Relaxed structures: P63/mmc Cd(0001) on Cmcm Ta3N5(001)

8 cells of Cd(0001) on 3 of Ta3N5(001), with [5-1-40] along [310]; the film is strained by −0.8% and −2.5% in the plane and +3.9% along its normal. The learned potential PET-MAD placed the film on the substrate, for up to three pairs of terminations. DFT then relaxed up to 6 Å on each side of the interface, with the rest of the substrate held and the rest of the film rigid, and the same atoms of each slab alone.

The interface (Cd40N75Ta45), relaxed in r2SCAN+rVV10:
160
Lattice="5.811 5.1202 0 -5.811 5.1202 0 0 0 51.84" pbc="T T F"
N -1.94 2.02 6.732
N 1.934 2.02 6.732
N -0.003 7.14 6.732
Ta -0.003 1.461 6.997
Ta -1.94 6.581 6.997
Ta 1.934 6.581 6.997
N -1.939 4.817 7.454
N 1.935 4.817 7.454
N -0.002 9.937 7.454
Ta -1.938 3.241 8.557
Ta 1.936 3.241 8.557
Ta -0.001 8.361 8.557
N -0.001 2.507 8.667
N -1.938 7.627 8.667
N 1.936 7.627 8.667
N -1.935 4.658 10.065
N 1.939 4.658 10.065
N 0.002 9.778 10.065
N -1.938 1.987 10.469
N 1.937 1.987 10.469
N -0.001 7.107 10.469
Ta 0.002 1.381 10.666
Ta -1.935 6.501 10.666
Ta 1.939 6.501 10.666
Ta -1.937 3.752 11.879
Ta 1.937 3.752 11.879
Ta 0 8.872 11.879
N 0 3.158 12.019
N -1.937 8.278 12.019
N 1.937 8.278 12.019
N 0 0.482 12.486
N -1.937 5.602 12.486
N 1.937 5.602 12.486
Ta 0 2.016 13.83
N -1.937 2.694 13.83
N 1.937 2.694 13.83
Ta -1.937 7.136 13.83
Ta 1.937 7.136 13.83
N 0 7.814 13.83
N 0 0.482 15.174
N -1.937 5.602 15.174
N 1.937 5.602 15.174
N 0 3.158 15.642
N -1.937 8.278 15.642
N 1.937 8.278 15.642
Ta -1.937 3.752 15.782
Ta 1.937 3.752 15.782
Ta 0 8.872 15.782
Ta 0 1.369 17.015
Ta -1.937 6.489 17.015
Ta 1.937 6.489 17.015
N -1.937 1.963 17.155
N 1.937 1.963 17.155
N 0 7.083 17.155
N -1.937 4.639 17.622
N 1.937 4.639 17.622
N 0 9.759 17.622
N 0 2.426 18.966
Ta -1.937 3.104 18.966
Ta 1.937 3.104 18.966
N -1.937 7.547 18.966
N 1.937 7.547 18.966
Ta 0 8.224 18.966
N -1.937 4.639 20.31
N 1.937 4.639 20.31
N 0 9.759 20.31
N -1.937 1.963 20.778
N 1.937 1.963 20.778
N 0 7.083 20.778
Ta 0 1.369 20.918
Ta -1.937 6.489 20.918
Ta 1.937 6.489 20.918
Ta -1.937 3.752 22.151
Ta 1.937 3.752 22.151
Ta 0 8.872 22.151
N 0 3.158 22.291
N -1.937 8.278 22.291
N 1.937 8.278 22.291
N 0 0.482 22.758
N -1.937 5.602 22.758
N 1.937 5.602 22.758
Ta 0 2.016 24.102
N -1.937 2.694 24.102
N 1.937 2.694 24.102
Ta -1.937 7.136 24.102
Ta 1.937 7.136 24.102
N 0 7.814 24.102
N 0 0.482 25.446
N -1.937 5.602 25.446
N 1.937 5.602 25.446
N 0 3.158 25.914
N -1.937 8.278 25.914
N 1.937 8.278 25.914
Ta -1.937 3.752 26.054
Ta 1.937 3.752 26.054
Ta 0 8.872 26.054
Ta -0.011 1.379 27.259
Ta -1.937 6.495 27.262
Ta 1.947 6.5 27.259
N -1.938 1.964 27.437
N 1.936 1.972 27.444
N 0 7.093 27.444
N -1.934 4.645 27.88
N 1.936 4.649 27.885
N 0.001 9.769 27.885
N -0.004 2.464 29.238
N -1.939 7.549 29.242
N 1.94 7.582 29.239
Ta -1.939 3.196 29.338
Ta 1.942 3.158 29.291
Ta -0.008 8.275 29.292
N -1.955 4.686 30.585
N 1.962 4.694 30.558
N -0.024 9.813 30.556
Ta 0.014 1.37 30.95
Ta -1.941 6.473 30.983
Ta 1.922 6.49 30.953
N -1.936 1.929 31.073
N 1.936 1.956 31.07
N -0.004 7.066 31.066
Cd 2.353 3.966 32.83
Cd -0.401 9.088 32.835
Cd 3.887 6.73 33.437
Cd -3.363 4.205 33.611
Cd -0.453 4.185 33.755
Cd 0.879 1.511 33.983
Cd 1.086 6.654 33.986
Cd -1.922 6.809 33.995
Cd 3.887 5.024 35.898
Cd 2.436 2.485 36.522
Cd -0.473 7.609 36.529
Cd -4.875 5.019 36.715
Cd -1.923 5.008 36.737
Cd 1.035 5.022 36.736
Cd 2.442 7.573 36.738
Cd -0.477 2.446 36.763
Cd 0.982 1.592 39.531
Cd -3.377 4.152 39.531
Cd -0.471 4.152 39.531
Cd 2.434 4.152 39.531
Cd -1.924 6.713 39.531
Cd 0.982 6.713 39.531
Cd 3.887 6.713 39.531
Cd -0.471 9.273 39.531
Cd -0.471 2.444 42.389
Cd 2.434 2.444 42.389
Cd -4.83 5.004 42.389
Cd -1.924 5.004 42.389
Cd 0.981 5.004 42.389
Cd 3.887 5.004 42.389
Cd -0.471 7.564 42.389
Cd 2.434 7.564 42.389
Cd 0.976 1.593 45.275
Cd -3.382 4.153 45.275
Cd -0.476 4.153 45.275
Cd 2.429 4.153 45.275
Cd -1.929 6.713 45.275
Cd 0.976 6.713 45.275
Cd 3.882 6.713 45.275
Cd -0.476 9.273 45.275

The strained slab of P63/mmc Cd(0001) alone (Cd40), relaxed in r2SCAN+rVV10:
40
Lattice="5.811 5.1202 0 -5.811 5.1202 0 0 0 25.6" pbc="T T F"
Cd 0.969 1.452 6.994
Cd -3.389 4.013 6.977
Cd -0.484 4.012 6.985
Cd 2.422 4.013 6.988
Cd -1.936 6.573 6.986
Cd 0.97 6.573 7.014
Cd 3.875 6.573 6.969
Cd -0.484 9.134 6.975
Cd -0.482 2.371 9.945
Cd -4.84 4.933 9.949
Cd 2.425 2.371 9.953
Cd -1.934 4.931 9.954
Cd 0.972 4.931 9.965
Cd 3.878 4.933 9.954
Cd -0.482 7.493 9.958
Cd 2.425 7.492 9.956
Cd 0.978 1.493 12.8
Cd -3.38 4.053 12.8
Cd -0.475 4.053 12.8
Cd 2.431 4.053 12.8
Cd -1.927 6.613 12.8
Cd 0.978 6.613 12.8
Cd 3.884 6.613 12.8
Cd -0.475 9.173 12.8
Cd -0.475 2.345 15.658
Cd 2.431 2.345 15.658
Cd -4.833 4.905 15.658
Cd -1.928 4.905 15.658
Cd 0.978 4.905 15.658
Cd 3.883 4.905 15.658
Cd -0.475 7.465 15.658
Cd 2.431 7.465 15.658
Cd 0.973 1.494 18.544
Cd -3.386 4.054 18.544
Cd -0.48 4.054 18.544
Cd 2.426 4.054 18.544
Cd -1.933 6.614 18.544
Cd 0.973 6.614 18.544
Cd 3.878 6.614 18.544
Cd -0.48 9.174 18.544
